Relaxed structures from a DFT study of Hf(OiPr)4 adsorbed on Ru(0001), with a full layer of H in fcc hollows

They can include metastable forms and reference structures, such as a clean host or a free molecule. Learned potentials proposed many of the starting structures, and made any amorphous part.

A slab (C12H53HfO4Ru100), relaxed in r2SCAN+rVV10 with the first 50 atoms held:
170
Lattice="13.485 0 0 -6.7425 11.6784 0 0 0 31" pbc="T T F"
Ru 0 1.557 5
Ru 2.697 1.557 5
Ru 5.394 1.557 5
Ru 8.091 1.557 5
Ru 10.788 1.557 5
Ru -1.349 3.893 5
Ru 1.349 3.893 5
Ru 4.045 3.893 5
Ru 6.742 3.893 5
Ru 9.44 3.893 5
Ru -2.697 6.229 5
Ru 0 6.229 5
Ru 2.697 6.229 5
Ru 5.394 6.229 5
Ru 8.091 6.229 5
Ru -4.045 8.564 5
Ru -1.349 8.564 5
Ru 1.349 8.564 5
Ru 4.045 8.564 5
Ru 6.742 8.564 5
Ru -5.394 10.9 5
Ru -2.697 10.9 5
Ru 0 10.9 5
Ru 2.697 10.9 5
Ru 5.394 10.9 5
Ru 1.349 0.779 7.126
Ru 4.045 0.779 7.126
Ru 6.742 0.779 7.126
Ru 9.44 0.779 7.126
Ru 12.136 0.779 7.126
Ru 0 3.114 7.126
Ru 2.697 3.114 7.126
Ru 5.394 3.114 7.126
Ru 8.091 3.114 7.126
Ru 10.788 3.114 7.126
Ru -1.349 5.45 7.126
Ru 1.349 5.45 7.126
Ru 4.045 5.45 7.126
Ru 6.742 5.45 7.126
Ru 9.44 5.45 7.126
Ru -2.697 7.786 7.126
Ru 0 7.786 7.126
Ru 2.697 7.786 7.126
Ru 5.394 7.786 7.126
Ru 8.091 7.786 7.126
Ru -4.045 10.121 7.126
Ru -1.349 10.121 7.126
Ru 1.349 10.121 7.126
Ru 4.045 10.121 7.126
Ru 6.742 10.121 7.126
Ru 0.003 1.555 9.236
Ru 2.701 1.555 9.236
Ru 5.396 1.554 9.23
Ru 8.093 1.555 9.235
Ru 10.791 1.556 9.235
Ru -1.347 3.892 9.229
Ru 1.351 3.892 9.236
Ru 4.048 3.891 9.238
Ru 6.745 3.892 9.236
Ru 9.442 3.891 9.236
Ru -2.695 6.227 9.234
Ru 0.003 6.227 9.235
Ru 2.701 6.226 9.239
Ru 5.396 6.227 9.237
Ru 8.094 6.227 9.234
Ru -4.043 8.563 9.231
Ru -1.346 8.562 9.235
Ru 1.35 8.562 9.236
Ru 4.049 8.563 9.23
Ru 6.746 8.562 9.233
Ru -5.391 10.898 9.234
Ru -2.695 10.898 9.234
Ru 0.003 10.898 9.236
Ru 2.7 10.898 9.234
Ru 5.397 10.898 9.236
Ru 1.348 0.778 11.346
Ru 4.049 0.78 11.347
Ru 6.744 0.779 11.346
Ru 9.44 0.778 11.346
Ru 12.137 0.779 11.349
Ru -0.005 3.118 11.345
Ru 2.7 3.114 11.349
Ru 5.393 3.108 11.346
Ru 8.091 3.114 11.348
Ru 10.789 3.113 11.346
Ru -1.348 5.446 11.346
Ru 1.349 5.447 11.35
Ru 6.743 5.448 11.347
Ru 9.439 5.45 11.347
Ru -2.698 7.786 11.346
Ru 0.001 7.786 11.346
Ru 2.704 7.788 11.346
Ru 5.392 7.787 11.346
Ru 8.092 7.786 11.346
Ru -4.045 10.119 11.346
Ru -1.348 10.12 11.348
Ru 1.349 10.121 11.348
Ru 4.045 10.121 11.346
Ru 6.744 10.121 11.348
Ru 4.045 5.451 11.351
H 1.324 2.351 12.345
H 1.379 7.012 12.348
H 5.393 -0.001 12.38
H 8.09 0 12.381
H 10.787 0.001 12.38
H -1.346 2.334 12.383
H 4.053 2.328 12.385
H 6.742 2.339 12.383
H 9.439 2.336 12.38
H 5.401 4.643 12.351
H -2.698 4.673 12.381
H -0.014 4.673 12.385
H 2.684 4.671 12.37
H 8.1 4.667 12.38
H -1.372 6.992 12.367
H 4.047 7.029 12.382
H 6.739 7.024 12.369
H 9.436 7.007 12.382
H -5.395 9.346 12.384
H -2.695 9.341 12.383
H 2.692 9.342 12.383
H 5.395 9.345 12.38
H -0.001 9.359 12.379
H -4.025 11.669 12.368
H 6.73 11.672 12.38
H 1.612 1.08 14.007
H 0.098 7.433 13.975
H 6.318 5.539 14.081
O 2.176 2.896 14.717
O 4.392 5.235 14.651
O 1.265 5.978 14.776
H 5.31 7.696 14.754
H 3.888 0.907 14.936
C 1.835 1.557 14.977
C 5.709 5.593 14.999
C 0.426 7.088 14.971
H 2.071 8.475 15.017
H -1.325 5.862 15.223
H -0.237 2.024 15.325
Hf 2.63 4.699 15.269
C 5.738 7.025 15.502
C 3.017 0.831 15.593
H 6.231 3.586 15.584
C 1.197 8.223 15.622
C -0.812 6.672 15.745
H 6.762 7.346 15.709
H 0.573 9.114 15.714
H -3.953 11.452 15.743
C 0.576 1.493 15.823
H -1.503 7.51 15.851
H 0.267 0.457 15.98
C 6.275 4.597 15.997
H 7.316 4.829 16.231
H 5.151 7.112 16.422
H 3.272 1.277 16.559
H 1.535 7.927 16.619
H -0.533 6.32 16.743
H 0.751 1.958 16.797
H 5.694 4.62 16.923
O 2.75 4.693 17.166
C 2.803 4.751 18.572
H 3.045 6.896 18.591
H 1.368 6.346 18.749
H 2.228 2.684 18.801
H 0.879 3.831 18.86
H 3.844 4.562 18.87
C 2.401 6.139 19.04
C 1.917 3.666 19.159
H 2.477 6.219 20.126
H 1.971 3.671 20.249

A slab (C12H53HfO4Ru100), relaxed in r2SCAN+rVV10 with the first 50 atoms held:
170
Lattice="13.485 0 0 -6.7425 11.6784 0 0 0 31" pbc="T T F"
Ru 0 1.557 5
Ru 2.697 1.557 5
Ru 5.394 1.557 5
Ru 8.091 1.557 5
Ru 10.788 1.557 5
Ru -1.349 3.893 5
Ru 1.349 3.893 5
Ru 4.045 3.893 5
Ru 6.742 3.893 5
Ru 9.44 3.893 5
Ru -2.697 6.229 5
Ru 0 6.229 5
Ru 2.697 6.229 5
Ru 5.394 6.229 5
Ru 8.091 6.229 5
Ru -4.045 8.564 5
Ru -1.349 8.564 5
Ru 1.349 8.564 5
Ru 4.045 8.564 5
Ru 6.742 8.564 5
Ru -5.394 10.9 5
Ru -2.697 10.9 5
Ru 0 10.9 5
Ru 2.697 10.9 5
Ru 5.394 10.9 5
Ru 1.349 0.779 7.126
Ru 4.045 0.779 7.126
Ru 6.742 0.779 7.126
Ru 9.44 0.779 7.126
Ru 12.136 0.779 7.126
Ru 0 3.114 7.126
Ru 2.697 3.114 7.126
Ru 5.394 3.114 7.126
Ru 8.091 3.114 7.126
Ru 10.788 3.114 7.126
Ru -1.349 5.45 7.126
Ru 1.349 5.45 7.126
Ru 4.045 5.45 7.126
Ru 6.742 5.45 7.126
Ru 9.44 5.45 7.126
Ru -2.697 7.786 7.126
Ru 0 7.786 7.126
Ru 2.697 7.786 7.126
Ru 5.394 7.786 7.126
Ru 8.091 7.786 7.126
Ru -4.045 10.121 7.126
Ru -1.349 10.121 7.126
Ru 1.349 10.121 7.126
Ru 4.045 10.121 7.126
Ru 6.742 10.121 7.126
Ru 0.002 1.555 9.237
Ru 2.7 1.556 9.235
Ru 5.396 1.556 9.231
Ru 8.094 1.556 9.235
Ru 10.791 1.556 9.235
Ru -1.347 3.89 9.237
Ru 1.351 3.892 9.233
Ru 4.048 3.891 9.234
Ru 6.745 3.892 9.233
Ru 9.443 3.89 9.236
Ru -2.694 6.227 9.236
Ru 0.004 6.227 9.231
Ru 2.7 6.226 9.234
Ru 5.396 6.227 9.235
Ru 8.093 6.227 9.234
Ru -4.043 8.562 9.234
Ru -1.346 8.562 9.236
Ru 1.351 8.563 9.236
Ru 4.049 8.563 9.235
Ru 6.745 8.561 9.231
Ru -5.391 10.898 9.236
Ru -2.694 10.899 9.235
Ru 0.003 10.898 9.236
Ru 2.7 10.898 9.235
Ru 5.396 10.9 9.235
Ru 1.349 0.778 11.347
Ru 4.046 0.779 11.347
Ru 6.74 0.781 11.344
Ru 9.443 0.783 11.349
Ru 0 3.117 11.347
Ru 2.698 3.115 11.347
Ru 5.394 3.115 11.346
Ru 8.089 3.113 11.346
Ru 1.349 5.45 11.346
Ru 4.046 5.449 11.346
Ru 6.743 5.449 11.347
Ru -1.346 5.451 11.345
Ru 9.439 5.45 11.346
Ru -2.697 7.785 11.348
Ru 0.001 7.785 11.348
Ru 2.698 7.784 11.347
Ru 5.395 7.786 11.346
Ru 8.091 7.785 11.347
Ru -4.045 10.122 11.348
Ru -1.348 10.12 11.348
Ru 1.348 10.12 11.346
Ru 4.048 10.12 11.346
Ru 6.742 10.117 11.345
Ru 12.132 0.78 11.351
Ru 10.79 3.11 11.351
H 6.735 11.65 12.35
H 5.396 0 12.381
H 8.078 0.028 12.352
H -1.326 2.348 12.375
H 4.04 2.335 12.382
H 6.742 2.334 12.383
H 9.416 2.335 12.373
H 1.345 2.357 12.371
H -2.681 4.682 12.351
H -0.003 4.669 12.383
H 2.696 4.671 12.38
H 5.393 4.672 12.38
H 8.08 4.662 12.376
H -4.047 7.018 12.38
H -1.351 7.008 12.381
H 1.348 7.011 12.383
H 4.044 7.007 12.38
H 6.743 7.005 12.382
H -5.396 9.346 12.382
H -2.698 9.343 12.382
H -0.015 9.334 12.379
H 2.719 9.331 12.369
H 5.395 9.349 12.385
H -4.031 11.672 12.379
H 4.034 11.664 12.376
H 0.98 0.833 14.005
H 1.609 10.382 13.98
H 9.566 5.039 14.118
H -1.514 5.335 14.636
O 12.561 0.923 14.71
O 10.356 3.262 14.705
O 9.437 0.185 14.843
H 6.82 0.414 14.877
C 0.456 0.848 14.977
C 9.99 4.583 15.029
C 1.793 10.797 14.986
H 7.166 10.378 15.103
H 0.665 2.984 15.163
Hf 10.798 1.472 15.312
C -2.263 5.373 15.431
H 3.352 9.365 15.386
C 0.47 11.307 15.527
H -2.514 6.42 15.617
H -0.265 10.5 15.576
C 0.915 2.084 15.731
C -5.97 11.227 15.695
H 8.053 3.995 15.77
C 2.41 9.696 15.83
H 1.995 2.067 15.891
H 1.739 8.837 15.898
H -4.895 11.123 15.853
C 8.913 4.581 16.101
H -1.825 4.949 16.339
H 8.576 5.598 16.315
H 7.348 0.043 16.53
H 0.418 2.138 16.705
H 7.013 11.202 16.667
H 2.612 10.062 16.841
H 9.303 4.141 17.023
O 10.879 1.576 17.209
H 8.62 1.92 18.521
H 9.043 0.201 18.597
C 10.741 1.524 18.608
H 4.758 11.197 18.78
H 12.744 0.774 18.896
C 9.302 1.195 18.969
H 10.988 2.521 19
C 11.723 0.513 19.175
H 9.161 1.208 20.051
H 11.658 0.478 20.264

A slab (C12H53HfO4Ru100), relaxed in r2SCAN+rVV10 with the first 50 atoms held:
170
Lattice="13.485 0 0 -6.7425 11.6784 0 0 0 31" pbc="T T F"
Ru 0 1.557 5
Ru 2.697 1.557 5
Ru 5.394 1.557 5
Ru 8.091 1.557 5
Ru 10.788 1.557 5
Ru -1.349 3.893 5
Ru 1.349 3.893 5
Ru 4.045 3.893 5
Ru 6.742 3.893 5
Ru 9.44 3.893 5
Ru -2.697 6.229 5
Ru 0 6.229 5
Ru 2.697 6.229 5
Ru 5.394 6.229 5
Ru 8.091 6.229 5
Ru -4.045 8.564 5
Ru -1.349 8.564 5
Ru 1.349 8.564 5
Ru 4.045 8.564 5
Ru 6.742 8.564 5
Ru -5.394 10.9 5
Ru -2.697 10.9 5
Ru 0 10.9 5
Ru 2.697 10.9 5
Ru 5.394 10.9 5
Ru 1.349 0.779 7.126
Ru 4.045 0.779 7.126
Ru 6.742 0.779 7.126
Ru 9.44 0.779 7.126
Ru 12.136 0.779 7.126
Ru 0 3.114 7.126
Ru 2.697 3.114 7.126
Ru 5.394 3.114 7.126
Ru 8.091 3.114 7.126
Ru 10.788 3.114 7.126
Ru -1.349 5.45 7.126
Ru 1.349 5.45 7.126
Ru 4.045 5.45 7.126
Ru 6.742 5.45 7.126
Ru 9.44 5.45 7.126
Ru -2.697 7.786 7.126
Ru 0 7.786 7.126
Ru 2.697 7.786 7.126
Ru 5.394 7.786 7.126
Ru 8.091 7.786 7.126
Ru -4.045 10.121 7.126
Ru -1.349 10.121 7.126
Ru 1.349 10.121 7.126
Ru 4.045 10.121 7.126
Ru 6.742 10.121 7.126
Ru 0.001 1.554 9.234
Ru 2.699 1.556 9.233
Ru 5.397 1.556 9.231
Ru 8.093 1.556 9.232
Ru 10.792 1.555 9.239
Ru -1.345 3.891 9.239
Ru 1.351 3.89 9.236
Ru 4.049 3.892 9.232
Ru 6.746 3.892 9.235
Ru 9.442 3.892 9.233
Ru -2.696 6.226 9.23
Ru 0.003 6.227 9.236
Ru 2.7 6.226 9.235
Ru 5.397 6.228 9.235
Ru 8.094 6.226 9.234
Ru -4.043 8.563 9.237
Ru -1.345 8.562 9.236
Ru 1.351 8.562 9.236
Ru 4.048 8.562 9.234
Ru 6.744 8.564 9.236
Ru -5.392 10.898 9.234
Ru -2.694 10.898 9.235
Ru 0.003 10.899 9.232
Ru 2.7 10.898 9.236
Ru 5.397 10.899 9.235
Ru 1.345 0.782 11.348
Ru 4.05 0.782 11.343
Ru 6.742 0.778 11.345
Ru 9.437 0.781 11.343
Ru -0.004 3.11 11.348
Ru 2.7 3.111 11.345
Ru 5.395 3.114 11.346
Ru 8.091 3.114 11.346
Ru 10.79 3.113 11.349
Ru -1.35 5.449 11.347
Ru 1.349 5.449 11.347
Ru 4.046 5.449 11.346
Ru 6.743 5.45 11.346
Ru 9.44 5.45 11.346
Ru -2.696 7.784 11.348
Ru 0.001 7.784 11.348
Ru 2.698 7.784 11.348
Ru 5.394 7.786 11.348
Ru 8.091 7.784 11.348
Ru -4.045 10.12 11.346
Ru -1.346 10.121 11.346
Ru 1.349 10.121 11.347
Ru 4.045 10.12 11.346
Ru 6.743 10.121 11.35
Ru 12.141 0.782 11.351
H 10.772 0.009 12.348
H 2.697 0.045 12.351
H 1.375 2.325 12.37
H 4.046 2.334 12.382
H 6.742 2.336 12.381
H 9.441 2.339 12.38
H 12.112 2.342 12.38
H -2.695 4.671 12.382
H -0.023 4.684 12.359
H 2.71 4.663 12.37
H 5.394 4.671 12.38
H 8.09 4.671 12.38
H -4.046 7.013 12.384
H -1.35 7.005 12.383
H 1.35 7.011 12.383
H 4.042 7.007 12.383
H 6.742 7.006 12.382
H -2.67 9.326 12.371
H -0.001 9.346 12.382
H 2.685 9.338 12.379
H 5.403 9.345 12.382
H 8.069 9.331 12.373
H -6.721 11.67 12.383
H -1.355 11.675 12.381
H 1.344 11.676 12.377
H -3.999 10.365 13.887
H 1.233 4.678 14.082
H 4.068 10.508 14.153
H 9.385 0.83 14.539
O 0.435 2.909 14.69
O 11.955 0.393 14.773
H 4.2 0.38 14.936
H 3.035 3.267 15.008
C 1.06 4.132 15.022
C -4.135 10.609 14.956
O -5.124 11.598 15.037
C 4.208 11.123 15.058
H 7.964 8.981 15.21
H -2.017 10.415 15.338
C 9.648 0.161 15.361
Hf 0.16 1.114 15.404
H -0.818 5.123 15.367
H -3.837 8.556 15.549
C -2.815 11.149 15.476
H 2.09 11.125 15.5
C 2.411 3.876 15.668
C -4.589 9.34 15.653
H 2.936 4.813 15.866
C 0.129 4.963 15.886
H 5.587 9.708 15.931
H 0.572 5.937 16.108
C 4.648 10.205 16.189
H 9.752 0.76 16.27
H 3.897 9.436 16.381
H -2.895 11.386 16.54
H 2.284 3.344 16.617
H -4.756 9.526 16.717
H -0.074 4.446 16.828
H 4.798 10.782 17.106
O 0.052 1.275 17.302
H -4.969 11.299 18.441
H 2.424 1.265 18.531
C 0.279 1.159 18.687
C 1.665 0.588 18.934
H 0.841 3.218 18.974
H 13.014 0.462 19.089
H -0.898 2.915 19.119
C 0.091 2.515 19.345
H 1.848 0.458 20.002
H 0.197 2.437 20.428

A slab (C12H53HfO4Ru100), relaxed in r2SCAN+rVV10 with the first 50 atoms held:
170
Lattice="13.485 0 0 -6.7425 11.6784 0 0 0 31" pbc="T T F"
Ru 0 1.557 5
Ru 2.697 1.557 5
Ru 5.394 1.557 5
Ru 8.091 1.557 5
Ru 10.788 1.557 5
Ru -1.349 3.893 5
Ru 1.349 3.893 5
Ru 4.045 3.893 5
Ru 6.742 3.893 5
Ru 9.44 3.893 5
Ru -2.697 6.229 5
Ru 0 6.229 5
Ru 2.697 6.229 5
Ru 5.394 6.229 5
Ru 8.091 6.229 5
Ru -4.045 8.564 5
Ru -1.349 8.564 5
Ru 1.349 8.564 5
Ru 4.045 8.564 5
Ru 6.742 8.564 5
Ru -5.394 10.9 5
Ru -2.697 10.9 5
Ru 0 10.9 5
Ru 2.697 10.9 5
Ru 5.394 10.9 5
Ru 1.349 0.779 7.126
Ru 4.045 0.779 7.126
Ru 6.742 0.779 7.126
Ru 9.44 0.779 7.126
Ru 12.136 0.779 7.126
Ru 0 3.114 7.126
Ru 2.697 3.114 7.126
Ru 5.394 3.114 7.126
Ru 8.091 3.114 7.126
Ru 10.788 3.114 7.126
Ru -1.349 5.45 7.126
Ru 1.349 5.45 7.126
Ru 4.045 5.45 7.126
Ru 6.742 5.45 7.126
Ru 9.44 5.45 7.126
Ru -2.697 7.786 7.126
Ru 0 7.786 7.126
Ru 2.697 7.786 7.126
Ru 5.394 7.786 7.126
Ru 8.091 7.786 7.126
Ru -4.045 10.121 7.126
Ru -1.349 10.121 7.126
Ru 1.349 10.121 7.126
Ru 4.045 10.121 7.126
Ru 6.742 10.121 7.126
Ru 0.002 1.555 9.235
Ru 2.7 1.556 9.237
Ru 5.396 1.556 9.238
Ru 8.094 1.556 9.237
Ru 10.791 1.555 9.235
Ru -1.346 3.893 9.228
Ru 1.352 3.891 9.237
Ru 4.048 3.891 9.235
Ru 6.746 3.891 9.234
Ru 9.442 3.891 9.237
Ru -2.694 6.227 9.233
Ru 0.002 6.227 9.233
Ru 2.7 6.227 9.239
Ru 5.397 6.227 9.236
Ru 8.093 6.227 9.238
Ru -4.042 8.563 9.233
Ru -1.345 8.562 9.236
Ru 1.351 8.563 9.233
Ru 4.049 8.562 9.237
Ru 6.745 8.562 9.237
Ru -5.39 10.898 9.228
Ru -2.694 10.898 9.233
Ru 0.003 10.898 9.233
Ru 2.698 10.897 9.228
Ru 5.396 10.899 9.235
Ru 1.348 0.774 11.344
Ru 4.047 0.776 11.348
Ru 6.742 0.775 11.347
Ru 9.441 0.775 11.344
Ru 12.137 0.778 11.347
Ru -0.003 3.115 11.345
Ru 2.697 3.114 11.349
Ru 8.092 3.114 11.349
Ru 10.792 3.115 11.344
Ru -1.349 5.448 11.346
Ru 1.348 5.451 11.348
Ru 9.442 5.452 11.348
Ru -2.696 7.785 11.346
Ru 0 7.786 11.346
Ru 2.695 7.785 11.347
Ru 5.394 7.786 11.35
Ru 8.094 7.785 11.348
Ru -4.047 10.122 11.345
Ru -1.348 10.12 11.346
Ru 1.35 10.122 11.345
Ru 4.043 10.123 11.344
Ru 6.746 10.124 11.345
Ru 5.394 3.116 11.352
Ru 4.047 5.449 11.352
Ru 6.742 5.449 11.352
H 2.695 0.008 12.382
H 8.092 0.007 12.381
H -1.349 2.34 12.382
H 1.303 2.311 12.358
H 4.081 2.317 12.368
H 6.709 2.318 12.368
H 9.482 2.31 12.357
H 0.004 4.667 12.382
H 2.697 4.708 12.371
H 5.393 4.673 12.397
H 8.09 4.709 12.37
H 10.781 4.667 12.383
H -4.043 7.008 12.384
H -1.349 7.007 12.379
H 1.345 7.009 12.383
H 4.01 6.987 12.37
H 6.777 6.985 12.369
H -2.698 9.344 12.378
H 0 9.344 12.379
H 2.703 9.341 12.381
H 8.083 9.34 12.382
H 5.393 9.396 12.358
H -6.74 11.677 12.383
H -1.349 11.675 12.384
H 4.041 11.677 12.382
H 2.641 3.04 13.816
H 8.166 3.069 13.818
H 5.395 7.867 13.797
C 2.676 3.045 14.923
C 8.14 3.048 14.925
C 5.388 7.829 14.905
H 8.858 1.011 14.973
H 1.757 1.093 15.03
H 3.528 1.068 14.996
H 7.093 1.165 14.958
H 1.543 4.874 15.034
H 7.539 7.922 15.002
H 3.248 8.058 14.983
H 6.745 9.505 15.04
H 4.141 9.588 15.024
H 10.291 3.19 15.052
H 0.551 3.407 15.063
H 9.452 4.751 15.073
O 3.873 3.66 15.292
O 7.015 3.774 15.321
O 5.342 6.484 15.27
C 2.657 1.6 15.386
C 8.016 1.597 15.351
C 9.408 3.717 15.423
C 1.487 3.851 15.412
C 6.676 8.471 15.387
C 4.14 8.553 15.374
Hf 5.406 4.66 15.874
H 8.001 1.522 16.441
H 2.679 1.553 16.477
H 9.431 3.716 16.515
H 1.474 3.882 16.504
H 4.09 8.55 16.466
H 6.715 8.464 16.479
O 5.393 4.689 17.795
H 4.937 2.116 18.395
H 7.318 3.01 18.574
H 3.582 3.135 18.909
C 4.615 2.859 19.13
C 5.516 4.081 19.059
H 7.596 4.626 19.242
C 6.973 3.734 19.317
H 5.185 4.813 19.809
H 4.649 2.403 20.121
H 7.102 3.3 20.311

The free adsorbate (C12H28HfO4), relaxed in r2SCAN+rVV10:
45
C12H28HfO4
Hf 0.23 -0.273 -0.618
C 3.051 2.362 -1.624
C 3.197 0.86 -1.445
C 4.024 0.509 -0.218
O 1.926 0.271 -1.345
H 4.024 2.838 -1.758
H 2.571 2.797 -0.743
H 2.434 2.582 -2.496
H 3.688 0.443 -2.336
H 3.545 0.909 0.679
H 5.03 0.928 -0.292
H 4.105 -0.573 -0.11
C -3.235 1.972 -0.419
C -1.947 2.153 -1.204
C -1.213 3.426 -0.815
O -1.111 1.044 -0.997
H -3.727 1.042 -0.704
H -3.923 2.8 -0.601
H -3.016 1.932 0.651
H -2.189 2.196 -2.276
H -0.287 3.52 -1.384
H -0.964 3.4 0.249
H -1.828 4.308 -1.005
C -0.187 1.121 3.001
C 0.139 -0.325 2.662
C -0.985 -1.271 3.052
O 0.395 -0.441 1.285
H -1.092 1.429 2.471
H 0.63 1.777 2.699
H -0.354 1.244 4.073
H 1.053 -0.619 3.195
H -1.904 -0.989 2.532
H -0.732 -2.295 2.775
H -1.171 -1.237 4.127
C -2.172 -3.341 -0.867
C -0.779 -3.276 -1.474
C 0.182 -4.239 -0.797
O -0.28 -1.967 -1.378
H -2.833 -2.623 -1.355
H -2.123 -3.097 0.198
H -2.602 -4.339 -0.974
H -0.845 -3.53 -2.541
H 1.174 -4.162 -1.243
H -0.163 -5.271 -0.894
H 0.261 -3.998 0.266

A slab (C12H53HfO4Ru100), relaxed in rev-vdW-DF2 with the first 50 atoms held:
170
Lattice="13.5565 0 0 -6.7782 11.7403 0 0 0 31.1643" pbc="T T F"
Ru 0 1.565 5.027
Ru 2.711 1.565 5.027
Ru 5.423 1.565 5.027
Ru 8.134 1.565 5.027
Ru 10.845 1.565 5.027
Ru -1.356 3.914 5.027
Ru 1.356 3.914 5.027
Ru 4.066 3.914 5.027
Ru 6.778 3.914 5.027
Ru 9.49 3.914 5.027
Ru -2.711 6.262 5.027
Ru 0 6.262 5.027
Ru 2.711 6.262 5.027
Ru 5.423 6.262 5.027
Ru 8.134 6.262 5.027
Ru -4.066 8.609 5.027
Ru -1.356 8.609 5.027
Ru 1.356 8.609 5.027
Ru 4.066 8.609 5.027
Ru 6.778 8.609 5.027
Ru -5.423 10.958 5.027
Ru -2.711 10.958 5.027
Ru 0 10.958 5.027
Ru 2.711 10.958 5.027
Ru 5.423 10.958 5.027
Ru 1.356 0.783 7.164
Ru 4.066 0.783 7.164
Ru 6.778 0.783 7.164
Ru 9.49 0.783 7.164
Ru 12.2 0.783 7.164
Ru 0 3.131 7.164
Ru 2.711 3.131 7.164
Ru 5.423 3.131 7.164
Ru 8.134 3.131 7.164
Ru 10.845 3.131 7.164
Ru -1.356 5.479 7.164
Ru 1.356 5.479 7.164
Ru 4.066 5.479 7.164
Ru 6.778 5.479 7.164
Ru 9.49 5.479 7.164
Ru -2.711 7.827 7.164
Ru 0 7.827 7.164
Ru 2.711 7.827 7.164
Ru 5.423 7.827 7.164
Ru 8.134 7.827 7.164
Ru -4.066 10.175 7.164
Ru -1.356 10.175 7.164
Ru 1.356 10.175 7.164
Ru 4.066 10.175 7.164
Ru 6.778 10.175 7.164
Ru 0.003 1.563 9.285
Ru 2.715 1.564 9.285
Ru 5.425 1.563 9.28
Ru 8.136 1.564 9.284
Ru 10.848 1.564 9.284
Ru -1.354 3.913 9.279
Ru 1.358 3.912 9.284
Ru 4.07 3.912 9.285
Ru 6.781 3.912 9.285
Ru 9.492 3.912 9.285
Ru -2.709 6.26 9.283
Ru 0.003 6.26 9.283
Ru 2.715 6.26 9.285
Ru 5.425 6.26 9.285
Ru 8.137 6.26 9.283
Ru -4.064 8.608 9.281
Ru -1.353 8.608 9.285
Ru 1.357 8.608 9.284
Ru 4.07 8.609 9.28
Ru 6.781 8.608 9.283
Ru -5.42 10.956 9.284
Ru -2.709 10.956 9.283
Ru 0.003 10.956 9.285
Ru 2.714 10.956 9.283
Ru 5.426 10.956 9.285
Ru 1.356 0.783 11.405
Ru 4.07 0.784 11.406
Ru 6.779 0.783 11.406
Ru 9.491 0.782 11.405
Ru 12.202 0.783 11.407
Ru -0.004 3.135 11.403
Ru 2.715 3.132 11.405
Ru 5.422 3.126 11.405
Ru 8.135 3.131 11.407
Ru 10.847 3.13 11.405
Ru -1.355 5.475 11.405
Ru 1.357 5.476 11.405
Ru 4.067 5.479 11.406
Ru 6.778 5.477 11.406
Ru 9.49 5.479 11.407
Ru -2.712 7.827 11.405
Ru 0.001 7.827 11.405
Ru 2.718 7.828 11.404
Ru 5.421 7.828 11.405
Ru 8.136 7.828 11.405
Ru -4.066 10.173 11.405
Ru -1.354 10.174 11.407
Ru 1.356 10.175 11.406
Ru 4.067 10.174 11.405
Ru 6.78 10.175 11.407
H 8.133 0 12.449
H 10.844 0 12.449
H 9.489 2.349 12.449
H 1.339 2.367 12.418
H 2.702 4.697 12.439
H 5.421 4.672 12.425
H 8.14 4.693 12.449
H -1.374 7.033 12.439
H 1.383 7.043 12.422
H 6.775 7.061 12.438
H 0 9.404 12.448
H 5.423 9.393 12.45
H -4.05 11.733 12.44
H 6.769 11.736 12.449
H 5.421 0 12.45
H -1.352 2.347 12.452
H 4.071 2.342 12.454
H 6.777 2.352 12.452
H -2.711 4.698 12.45
H -0.007 4.699 12.454
H 9.486 7.044 12.451
H 4.07 7.059 12.451
H -5.423 9.395 12.452
H -2.71 9.391 12.452
H 2.707 9.39 12.451
H 1.63 1.13 14.103
H 6.322 5.609 14.147
H 0.127 7.432 14.087
O 4.425 5.266 14.819
O 2.215 2.924 14.881
O 1.296 6.014 14.974
H 5.336 7.743 14.962
C 1.783 1.598 15.1
C 5.762 5.623 15.107
C 0.462 7.144 15.108
H 2.128 8.527 15.061
H 3.806 0.84 15.251
H -0.298 2.175 15.252
H -1.305 5.94 15.449
Hf 2.665 4.727 15.464
H 6.336 3.589 15.578
C 5.816 7.042 15.662
C 1.246 8.317 15.685
H 0.623 9.225 15.717
C 2.866 0.806 15.823
C 0.441 1.591 15.823
H 6.858 7.364 15.813
H 0.06 0.564 15.931
C -0.779 6.786 15.917
H -4.211 11.493 15.938
C 6.398 4.59 16.03
H -1.47 7.641 15.968
H 7.459 4.824 16.207
H 5.288 7.094 16.628
H 1.585 8.088 16.708
H 3.05 1.231 16.823
H 0.541 2.036 16.826
H -0.498 6.499 16.943
H 5.876 4.57 17.001
O 2.792 4.705 17.37
C 2.829 4.776 18.78
H 3.157 6.921 18.774
H 1.447 6.436 18.934
H 2.166 2.724 19.017
H 0.856 3.934 19.065
H 3.867 4.548 19.096
C 2.477 6.189 19.232
C 1.893 3.728 19.37
H 2.555 6.279 20.326
H 1.942 3.735 20.469
